Relaxed structures: amorphous Ga0.7Hf0.3O1.65 on 4H-SiC

The learned potential PET-MAD made the insulator by melting and quenching. DFT then relaxed each cell, the stacks only partly.

A periodic stack with two interfaces, and hydrogen caps where the channel is cut (C120Ga28H24Hf12O78Si120), relaxed in r2SCAN:
382
Lattice="9.2284 5.328 0 -9.2284 5.328 0 0 0 45.6833" pbc="T T T"
Si 1.573 2.676 0.02
Si -9.199 5.312 0.063
Si -6.134 5.345 0.134
Si -3.072 5.329 0.055
C 4.653 4.442 0.488
C 0.027 7.106 0.531
C -3.066 1.783 0.593
C 0.007 1.789 0.605
C 3.104 1.802 0.646
C -7.67 4.436 0.648
C -1.53 4.442 0.632
C 1.583 4.451 0.602
C -3.057 7.111 0.617
C 3.111 7.108 0.618
C -1.513 9.764 0.615
C -4.606 4.437 0.667
Si -0.003 1.781 2.512
Si 3.085 1.789 2.529
Si -4.614 4.434 2.539
Si -1.537 4.439 2.516
Si 1.551 4.445 2.496
Si 4.622 4.439 2.459
Si -3.072 7.108 2.506
Si 0.005 7.104 2.47
Si 3.082 7.102 2.499
Si 6.152 7.102 2.502
Si -1.536 9.764 2.506
Si 1.539 9.761 2.529
C -1.538 0.888 3.142
C 1.538 0.888 3.142
C -6.152 3.552 3.142
C -3.076 3.552 3.142
C 0 3.552 3.142
C 3.076 3.552 3.142
C 6.152 3.552 3.142
C -4.614 6.216 3.142
C -1.538 6.216 3.142
C 1.538 6.216 3.142
C 4.614 6.216 3.142
C 0 8.88 3.142
Si -1.538 0.888 5.036
Si 1.538 0.888 5.036
Si -6.152 3.552 5.036
Si -3.076 3.552 5.036
Si 0 3.552 5.036
Si 3.076 3.552 5.036
Si 6.152 3.552 5.036
Si -4.614 6.216 5.036
Si -1.538 6.216 5.036
Si 1.538 6.216 5.036
Si 4.614 6.216 5.036
Si 0 8.88 5.036
C -3.076 1.776 5.666
C 0 1.776 5.666
C 3.076 1.776 5.666
C -7.69 4.44 5.666
C -4.614 4.44 5.666
C -1.538 4.44 5.666
C 1.538 4.44 5.666
C 4.614 4.44 5.666
C 7.69 4.44 5.666
C -3.076 7.104 5.666
C 0 7.104 5.666
C 3.076 7.104 5.666
Si -3.076 1.776 7.554
Si 0 1.776 7.554
Si 3.076 1.776 7.554
Si -7.69 4.44 7.554
Si -4.614 4.44 7.554
Si -1.538 4.44 7.554
Si 1.538 4.44 7.554
Si 4.614 4.44 7.554
Si 7.69 4.44 7.554
Si -3.076 7.104 7.554
Si 0 7.104 7.554
Si 3.076 7.104 7.554
C 0 0 8.178
C -4.614 2.664 8.178
C -1.538 2.664 8.178
C 1.538 2.664 8.178
C 4.614 2.664 8.178
C -6.152 5.328 8.178
C -3.076 5.328 8.178
C 0 5.328 8.178
C 3.076 5.328 8.178
C 6.152 5.328 8.178
C -1.538 7.992 8.178
C 1.538 7.992 8.178
Si 0 0 10.071
Si -4.614 2.664 10.071
Si -1.538 2.664 10.071
Si 1.538 2.664 10.071
Si 4.614 2.664 10.071
Si -6.152 5.328 10.071
Si -3.076 5.328 10.071
Si 0 5.328 10.071
Si 3.076 5.328 10.071
Si 6.152 5.328 10.071
Si -1.538 7.992 10.071
Si 1.538 7.992 10.071
C -3.076 1.776 10.702
C 0 1.776 10.702
C 3.076 1.776 10.702
C -7.69 4.44 10.702
C -4.614 4.44 10.702
C -1.538 4.44 10.702
C 1.538 4.44 10.702
C 4.614 4.44 10.702
C 7.69 4.44 10.702
C -3.076 7.104 10.702
C 0 7.104 10.702
C 3.076 7.104 10.702
H -3.076 1.776 11.772
H 0 1.776 11.772
H 3.076 1.776 11.772
H -7.69 4.44 11.772
H -4.614 4.44 11.772
H -1.538 4.44 11.772
H 1.538 4.44 11.772
H 4.614 4.44 11.772
H 7.69 4.44 11.772
H -3.076 7.104 11.772
H 0 7.104 11.772
H 3.076 7.104 11.772
H -3.076 1.776 15.632
H 0 1.776 15.632
H 3.076 1.776 15.632
H -7.69 4.44 15.632
H -4.614 4.44 15.632
H -1.538 4.44 15.632
H 1.538 4.44 15.632
H 4.614 4.44 15.632
H 7.69 4.44 15.632
H -3.076 7.104 15.632
H 0 7.104 15.632
H 3.076 7.104 15.632
C -3.076 1.776 16.702
C 0 1.776 16.702
C 3.076 1.776 16.702
C -7.69 4.44 16.702
C -4.614 4.44 16.702
C -1.538 4.44 16.702
C 1.538 4.44 16.702
C 4.614 4.44 16.702
C 7.69 4.44 16.702
C -3.076 7.104 16.702
C 0 7.104 16.702
C 3.076 7.104 16.702
Si 0 0 17.333
Si -4.614 2.664 17.333
Si -1.538 2.664 17.333
Si 1.538 2.664 17.333
Si 4.614 2.664 17.333
Si -6.152 5.328 17.333
Si -3.076 5.328 17.333
Si 0 5.328 17.333
Si 3.076 5.328 17.333
Si 6.152 5.328 17.333
Si -1.538 7.992 17.333
Si 1.538 7.992 17.333
C 0 0 19.227
C -4.614 2.664 19.227
C -1.538 2.664 19.227
C 1.538 2.664 19.227
C 4.614 2.664 19.227
C -6.152 5.328 19.227
C -3.076 5.328 19.227
C 0 5.328 19.227
C 3.076 5.328 19.227
C 6.152 5.328 19.227
C -1.538 7.992 19.227
C 1.538 7.992 19.227
Si -3.076 1.776 19.85
Si 0 1.776 19.85
Si 3.076 1.776 19.85
Si -7.69 4.44 19.85
Si -4.614 4.44 19.85
Si -1.538 4.44 19.85
Si 1.538 4.44 19.85
Si 4.614 4.44 19.85
Si 7.69 4.44 19.85
Si -3.076 7.104 19.85
Si 0 7.104 19.85
Si 3.076 7.104 19.85
C -3.076 1.776 21.738
C 0 1.776 21.738
C 3.076 1.776 21.738
C -7.69 4.44 21.738
C -4.614 4.44 21.738
C -1.538 4.44 21.738
C 1.538 4.44 21.738
C 4.614 4.44 21.738
C 7.69 4.44 21.738
C -3.076 7.104 21.738
C 0 7.104 21.738
C 3.076 7.104 21.738
Si -1.538 0.888 22.369
Si 1.538 0.888 22.369
Si -6.152 3.552 22.369
Si -3.076 3.552 22.369
Si 0 3.552 22.369
Si 3.076 3.552 22.369
Si 6.152 3.552 22.369
Si -4.614 6.216 22.369
Si -1.538 6.216 22.369
Si 1.538 6.216 22.369
Si 4.614 6.216 22.369
Si 0 8.88 22.369
C -1.538 0.888 24.262
C 1.538 0.888 24.262
C -6.152 3.552 24.262
C -3.076 3.552 24.262
C 0 3.552 24.262
C 3.076 3.552 24.262
C 6.152 3.552 24.262
C -4.614 6.216 24.262
C -1.538 6.216 24.262
C 1.538 6.216 24.262
C 4.614 6.216 24.262
C 0 8.88 24.262
Si 0 1.778 24.9
Si 3.07 1.78 24.904
Si -7.691 4.44 24.881
Si -4.62 4.44 24.923
Si -1.542 4.436 24.887
Si 1.539 4.44 24.891
Si 4.604 4.44 24.927
Si -3.084 7.094 24.903
Si 0.005 7.108 24.879
Si 3.078 7.101 24.897
Si 6.145 7.094 24.911
Si -1.544 9.761 24.882
C -0.011 1.774 26.802
C 3.047 1.791 26.801
C -1.556 4.424 26.768
C 1.52 4.449 26.779
C -3.104 7.069 26.813
C 0.008 7.108 26.764
C 3.062 7.101 26.793
C 6.123 7.074 26.815
C -1.565 9.735 26.755
C 1.52 9.769 26.752
C -4.651 4.435 26.878
C 4.573 4.434 26.854
Si -0.02 5.33 27.34
Si -1.557 2.635 27.42
Si 1.505 2.697 27.435
Si 9.19 5.308 27.356
Si -6.226 5.359 27.439
Si -1.545 7.95 27.355
Si 1.542 8.011 27.396
Si 4.581 7.958 27.444
Si -3.077 5.284 27.453
Si 6.145 5.278 27.458
Si 3.023 5.351 27.478
Si -4.639 7.973 27.46
O -1.618 2.614 29.035
O -0.032 5.389 28.99
O -1.556 7.756 29.002
O 1.681 8.139 29.048
O -0.061 10.521 28.967
O 1.563 2.877 29.094
O -2.949 5.096 29.148
O 6.24 5.054 29.072
O -6.472 5.526 29.085
O 2.806 5.516 29.12
O -4.668 7.871 29.11
O 4.567 7.914 29.136
Ga -3.048 3.24 29.929
Ga -1.499 5.952 30.135
Ga 1.245 4.645 30.232
Hf 3.036 1.935 30.34
Ga 2.973 7.149 30.3
Hf 1.176 9.782 30.301
Hf -2.426 8.999 30.396
O -0.683 4.609 31.228
O 1.398 6.349 31.161
O -2.307 7.105 31.349
O 2.496 3.667 31.356
O 2.739 8.853 31.373
O -0.608 9.331 31.351
O -7.492 5.97 31.495
O 4.116 6.314 31.648
O -3.019 3.101 31.713
O 5.337 3.736 31.725
O -4.995 6.395 31.743
Ga 3.719 4.613 32.454
Hf -6.139 5.035 32.81
Ga 5.05 7.43 32.75
Ga -1.386 4.381 32.897
Ga 1.163 6.399 32.956
Hf -3.667 7.35 33.031
Ga -0.626 9.252 33.215
O -2.733 5.536 33.54
O -4.956 3.531 33.67
O 8.409 5.62 33.697
O 0.848 8.119 33.662
O 2.554 5.484 33.793
O 0.054 5.18 33.893
O 4.404 3.609 33.999
O -2.013 8.257 34.04
O -2.004 3.15 34.204
O -5.084 6.3 34.3
O 5.538 6.35 34.27
O -7.306 5.076 34.508
Ga -3.556 4.282 34.603
Ga -1.855 1.349 34.66
Ga 4.721 4.93 35.224
Ga 1.517 8.745 35.344
Hf 1.301 4.843 35.492
Ga -6.499 6.476 35.562
O 1.545 2.639 35.818
Ga -1.857 8.467 35.842
O 3.256 5.206 36.307
O -0.11 9.038 36.283
O -3.598 4.294 36.422
O 6.198 4.501 36.369
O 1.07 6.664 36.355
O -1.341 1.349 36.468
O 2.938 8.41 36.464
O -0.374 4.23 36.727
O -1.745 6.97 36.961
Ga 0.118 2.435 37.061
O -6.128 5.872 37.199
Hf -2.143 5.098 37.523
Ga -5.253 4.353 37.556
Ga 7.127 5.511 37.741
Hf 2.869 6.665 37.723
Hf 0.008 7.836 37.988
O -1.492 9.312 38.62
O -3.675 5.616 38.748
O 4.075 8.199 38.7
O 0.065 1.889 38.775
O 1.129 6.223 38.762
O 3.888 5.593 38.999
O 6.531 6.654 39.094
O 1.27 8.874 39.067
O -1.646 4.266 39.382
Ga -1.32 2.482 39.75
Ga 4.806 6.866 39.862
O -1.06 7 40.036
Ga -2.767 5.557 40.34
Ga -1.478 8.806 40.386
Ga 0.686 6.143 40.549
Ga 1.63 9.165 40.837
O 0.372 4.559 41.311
O 1.823 7.345 41.419
O -0.121 9.633 41.376
O -1.85 2.084 41.553
O 6.603 4.216 41.628
O -3.52 4.307 41.637
O -3.466 6.877 41.615
O 4.549 7.049 41.682
O -6.502 5.044 41.765
O 0.429 1.515 42.066
Hf 7.976 5.619 42.548
Ga -3.341 2.683 42.594
Hf -4.57 5.613 42.756
Hf 0.059 3.441 42.852
Ga -3.069 8.257 42.891
Ga 2.98 7.055 42.958
Ga -7.566 5.984 43.096
O 3.096 5.498 43.941
O -4.546 7.761 43.923
O 1.563 2.571 44.039
O -4.607 2.747 43.997
O -1.594 2.681 43.976
O 6.494 5.442 43.966
O -1.63 8.062 43.983
O 1.813 8.076 44.01
O 0.014 5.009 44.061
O -9.096 5.292 44.076
O -3.217 5.277 44.117
O -6.117 5.474 44.169
Si 3.101 5.365 45.569
Si 6.225 5.351 45.599
Si -4.585 7.965 45.615
Si -1.526 7.992 45.614
Si 1.602 7.998 45.611
Si -4.601 2.683 45.677
Si -1.548 2.682 45.674
Si 0.023 5.3 45.656

A periodic stack with two interfaces, and hydrogen caps where the channel is cut (C120Ga28H24Hf12O78Si120), relaxed in r2SCAN:
382
Lattice="9.2284 5.328 0 -9.2284 5.328 0 0 0 45.8374" pbc="T T T"
Si 1.525 2.64 0.007
Si -6.15 5.318 0.043
Si -0.019 5.318 0.006
Si -1.538 2.654 0.08
Si 4.623 2.672 0.059
Si 6.187 5.353 0.084
C 0.002 1.761 0.646
C 3.076 1.788 0.629
C -4.611 4.426 0.607
C 1.52 4.425 0.606
C -1.563 4.451 0.596
C 4.614 4.458 0.628
C -3.084 7.105 0.64
C -0.004 7.09 0.625
C 3.089 7.108 0.582
C -1.518 9.756 0.599
C 1.542 9.755 0.637
C -3.067 1.782 0.673
Si -3.077 1.779 2.535
Si 0.003 1.769 2.522
Si 3.075 1.779 2.519
Si -4.612 4.434 2.498
Si -1.546 4.447 2.504
Si 1.534 4.437 2.51
Si 4.614 4.444 2.521
Si -3.076 7.101 2.516
Si -0.001 7.099 2.509
Si 3.081 7.108 2.49
Si -1.529 9.764 2.506
Si 1.538 9.762 2.512
C -1.538 0.888 3.142
C 1.538 0.888 3.142
C -6.152 3.552 3.142
C -3.076 3.552 3.142
C 0 3.552 3.142
C 3.076 3.552 3.142
C 6.152 3.552 3.142
C -4.614 6.216 3.142
C -1.538 6.216 3.142
C 1.538 6.216 3.142
C 4.614 6.216 3.142
C 0 8.88 3.142
Si -1.538 0.888 5.036
Si 1.538 0.888 5.036
Si -6.152 3.552 5.036
Si -3.076 3.552 5.036
Si 0 3.552 5.036
Si 3.076 3.552 5.036
Si 6.152 3.552 5.036
Si -4.614 6.216 5.036
Si -1.538 6.216 5.036
Si 1.538 6.216 5.036
Si 4.614 6.216 5.036
Si 0 8.88 5.036
C -3.076 1.776 5.666
C 0 1.776 5.666
C 3.076 1.776 5.666
C -7.69 4.44 5.666
C -4.614 4.44 5.666
C -1.538 4.44 5.666
C 1.538 4.44 5.666
C 4.614 4.44 5.666
C 7.69 4.44 5.666
C -3.076 7.104 5.666
C 0 7.104 5.666
C 3.076 7.104 5.666
Si -3.076 1.776 7.554
Si 0 1.776 7.554
Si 3.076 1.776 7.554
Si -7.69 4.44 7.554
Si -4.614 4.44 7.554
Si -1.538 4.44 7.554
Si 1.538 4.44 7.554
Si 4.614 4.44 7.554
Si 7.69 4.44 7.554
Si -3.076 7.104 7.554
Si 0 7.104 7.554
Si 3.076 7.104 7.554
C 0 0 8.178
C -4.614 2.664 8.178
C -1.538 2.664 8.178
C 1.538 2.664 8.178
C 4.614 2.664 8.178
C -6.152 5.328 8.178
C -3.076 5.328 8.178
C 0 5.328 8.178
C 3.076 5.328 8.178
C 6.152 5.328 8.178
C -1.538 7.992 8.178
C 1.538 7.992 8.178
Si 0 0 10.071
Si -4.614 2.664 10.071
Si -1.538 2.664 10.071
Si 1.538 2.664 10.071
Si 4.614 2.664 10.071
Si -6.152 5.328 10.071
Si -3.076 5.328 10.071
Si 0 5.328 10.071
Si 3.076 5.328 10.071
Si 6.152 5.328 10.071
Si -1.538 7.992 10.071
Si 1.538 7.992 10.071
C -3.076 1.776 10.702
C 0 1.776 10.702
C 3.076 1.776 10.702
C -7.69 4.44 10.702
C -4.614 4.44 10.702
C -1.538 4.44 10.702
C 1.538 4.44 10.702
C 4.614 4.44 10.702
C 7.69 4.44 10.702
C -3.076 7.104 10.702
C 0 7.104 10.702
C 3.076 7.104 10.702
H -3.076 1.776 11.772
H 0 1.776 11.772
H 3.076 1.776 11.772
H -7.69 4.44 11.772
H -4.614 4.44 11.772
H -1.538 4.44 11.772
H 1.538 4.44 11.772
H 4.614 4.44 11.772
H 7.69 4.44 11.772
H -3.076 7.104 11.772
H 0 7.104 11.772
H 3.076 7.104 11.772
H -3.076 1.776 15.632
H 0 1.776 15.632
H 3.076 1.776 15.632
H -7.69 4.44 15.632
H -4.614 4.44 15.632
H -1.538 4.44 15.632
H 1.538 4.44 15.632
H 4.614 4.44 15.632
H 7.69 4.44 15.632
H -3.076 7.104 15.632
H 0 7.104 15.632
H 3.076 7.104 15.632
C -3.076 1.776 16.702
C 0 1.776 16.702
C 3.076 1.776 16.702
C -7.69 4.44 16.702
C -4.614 4.44 16.702
C -1.538 4.44 16.702
C 1.538 4.44 16.702
C 4.614 4.44 16.702
C 7.69 4.44 16.702
C -3.076 7.104 16.702
C 0 7.104 16.702
C 3.076 7.104 16.702
Si 0 0 17.333
Si -4.614 2.664 17.333
Si -1.538 2.664 17.333
Si 1.538 2.664 17.333
Si 4.614 2.664 17.333
Si -6.152 5.328 17.333
Si -3.076 5.328 17.333
Si 0 5.328 17.333
Si 3.076 5.328 17.333
Si 6.152 5.328 17.333
Si -1.538 7.992 17.333
Si 1.538 7.992 17.333
C 0 0 19.227
C -4.614 2.664 19.227
C -1.538 2.664 19.227
C 1.538 2.664 19.227
C 4.614 2.664 19.227
C -6.152 5.328 19.227
C -3.076 5.328 19.227
C 0 5.328 19.227
C 3.076 5.328 19.227
C 6.152 5.328 19.227
C -1.538 7.992 19.227
C 1.538 7.992 19.227
Si -3.076 1.776 19.85
Si 0 1.776 19.85
Si 3.076 1.776 19.85
Si -7.69 4.44 19.85
Si -4.614 4.44 19.85
Si -1.538 4.44 19.85
Si 1.538 4.44 19.85
Si 4.614 4.44 19.85
Si 7.69 4.44 19.85
Si -3.076 7.104 19.85
Si 0 7.104 19.85
Si 3.076 7.104 19.85
C -3.076 1.776 21.738
C 0 1.776 21.738
C 3.076 1.776 21.738
C -7.69 4.44 21.738
C -4.614 4.44 21.738
C -1.538 4.44 21.738
C 1.538 4.44 21.738
C 4.614 4.44 21.738
C 7.69 4.44 21.738
C -3.076 7.104 21.738
C 0 7.104 21.738
C 3.076 7.104 21.738
Si -1.538 0.888 22.369
Si 1.538 0.888 22.369
Si -6.152 3.552 22.369
Si -3.076 3.552 22.369
Si 0 3.552 22.369
Si 3.076 3.552 22.369
Si 6.152 3.552 22.369
Si -4.614 6.216 22.369
Si -1.538 6.216 22.369
Si 1.538 6.216 22.369
Si 4.614 6.216 22.369
Si 0 8.88 22.369
C -1.538 0.888 24.262
C 1.538 0.888 24.262
C -6.152 3.552 24.262
C -3.076 3.552 24.262
C 0 3.552 24.262
C 3.076 3.552 24.262
C 6.152 3.552 24.262
C -4.614 6.216 24.262
C -1.538 6.216 24.262
C 1.538 6.216 24.262
C 4.614 6.216 24.262
C 0 8.88 24.262
Si -3.074 1.78 24.887
Si -0.009 1.773 24.92
Si -7.692 4.443 24.891
Si -4.604 4.448 24.937
Si -1.546 4.441 24.889
Si 1.546 4.436 24.861
Si 4.616 4.437 24.893
Si 7.694 4.441 24.888
Si -6.151 7.095 24.892
Si -3.07 7.098 24.898
Si -0.01 7.113 24.881
Si 3.074 7.092 24.863
C 1.556 4.426 26.714
C 3.066 7.07 26.731
C -3.084 1.793 26.767
C 4.628 4.426 26.802
C -1.539 4.456 26.766
C 7.692 4.455 26.771
C -6.148 7.081 26.77
C -3.054 7.1 26.792
C -0.026 7.126 26.767
C 1.532 9.762 26.774
C -0.031 1.77 26.861
C -4.589 4.454 26.902
Si 0.027 5.326 27.283
Si 1.539 7.963 27.315
Si 1.537 2.657 27.377
Si 3.07 5.297 27.377
Si 6.168 5.35 27.377
Si -4.594 7.948 27.363
Si -1.556 8.037 27.438
Si 4.578 7.961 27.367
Si -0.006 10.627 27.442
Si -1.576 2.718 27.451
Si -6.175 5.318 27.477
Si -3.004 5.37 27.533
O 0.117 5.319 28.873
O 1.624 2.688 28.983
O 6.29 5.495 29.021
O 4.474 7.692 28.991
O -4.588 7.857 29.027
O 1.655 7.931 28.951
O -1.808 2.927 29.087
O 3.081 5.201 29.07
O -6.336 5.251 29.104
O -1.711 8.226 29.084
O -0.012 10.392 29.124
O -2.723 5.594 29.195
Ga 3.124 3.316 29.735
Ga -3.139 1.892 29.95
Ga 1.548 9.629 29.884
Ga 7.504 4.58 30.279
Ga -2.936 7.221 30.288
Hf 2.944 6.929 30.428
Hf -0.845 5 30.487
O 5.98 3.609 31.112
O 7.302 6.376 31.14
O 1.054 6.012 31.246
O 0.317 3.505 31.292
O 4.803 7.49 31.337
O 1.92 8.521 31.331
O -1.343 6.727 31.376
O 3.042 3.007 31.521
O -0.511 9.487 31.733
Ga -0.991 2.41 31.944
O -2.148 3.937 31.931
O 3.407 5.497 31.86
O -3.936 6.483 31.996
Ga 0.228 7.705 32.019
Ga 1.817 4.38 32.061
Ga 4.758 2.934 32.32
Ga 4.788 6.381 32.773
Ga 7.997 4.955 33.335
Hf -3.128 5.072 33.309
O -0.501 1.46 33.382
O 1.261 4.565 33.798
O 6.188 5.679 33.764
O -1.899 8.564 33.794
O 0.753 7.493 33.89
O 4.33 3.58 34.008
O 3.595 6.891 34.097
O -3.925 3.621 34.351
O -1.419 5.458 34.404
Ga 1.978 6.154 34.439
O -6.74 6.454 34.385
Ga 0.761 1.318 34.731
O -3.809 6.476 34.858
O 0.02 10.264 34.889
Ga 5.379 4.7 35.133
Ga -5.43 7.411 35.068
Hf -1.982 7.353 35.219
Ga 0.005 4.496 35.283
Ga 0.883 8.74 35.33
Hf 4.322 7.963 35.749
O 0.382 2.708 35.904
O 2.541 8.619 35.989
O 1.581 5.436 36.14
O 4.512 5.876 36.27
O -2.924 8.917 36.272
O -0.38 7.856 36.416
O 3.68 2.985 36.678
O -1.071 4.47 36.913
O -3.954 3.485 37.427
Hf 3.047 4.975 37.617
Ga -3.979 8.169 37.65
Ga 0.093 3.256 37.692
O -2.753 6.707 37.672
Ga -2.66 4.776 37.828
Ga -0.979 7.729 38.133
O 3.264 6.663 38.497
O 1.635 3.77 38.626
O 4.778 4.156 38.819
O -0.064 6.466 38.956
Ga 4.54 7.831 39.002
O -0.329 2.101 39.081
O -6.674 6.353 39.206
O -1.457 8.975 39.376
O -1.99 4.325 39.48
O 6.044 6.784 39.461
Ga 1.433 2.253 39.852
Ga -1.845 2.555 40.079
O -5.006 3.804 40.152
Hf 6.035 4.868 40.41
Ga -6.192 5.086 40.395
Hf -0.952 5.866 40.565
Ga -0.297 9.236 40.965
O -7.851 4.643 41.335
O -2.693 6.342 41.341
O 7.71 5.164 41.396
O 0.23 4.712 41.539
O 1.037 2.172 41.678
O 5.156 3.449 41.715
O -0.17 7.517 41.662
O -1.824 2.758 41.891
O -5.666 6.116 41.892
O 5.218 6.089 41.925
Hf -3.967 6.715 42.712
Hf -0.074 3.417 42.939
Hf -7.565 5.925 42.959
Ga -3.023 1.951 43.132
Hf 4.658 4.663 43.248
Ga -0.007 7.157 43.452
O -0.037 5.301 44.148
O -3.247 5.502 44.148
O -4.396 2.595 44.156
O 1.411 2.562 44.17
O 4.692 2.786 44.228
O 3.036 5.217 44.192
O -9.05 5.377 44.171
O -1.546 7.849 44.19
O 1.442 7.934 44.195
O -1.529 2.627 44.265
O -6.184 5.43 44.269
O 6.188 5.453 44.257
Si -4.578 2.658 45.772
Si -9.199 5.317 45.804
Si 3.044 5.332 45.831
Si -3.119 5.35 45.768
Si -1.552 7.969 45.823
Si 1.54 7.987 45.818
